Relaxed crystal structures

RbK2Ag3Sb2 (R-3m), relaxed in r2SCAN+rVV10:
{"group": "R-3m", "cell": {"a": 6.127, "c": 22.711}, "sites": [["Rb", "3a", 0, 0, 0], ["K", "6c", 0, 0, 0.4136], ["Ag", "9d", 0.5, 0, 0.5], ["Sb", "6c", 0, 0, 0.2573]]}
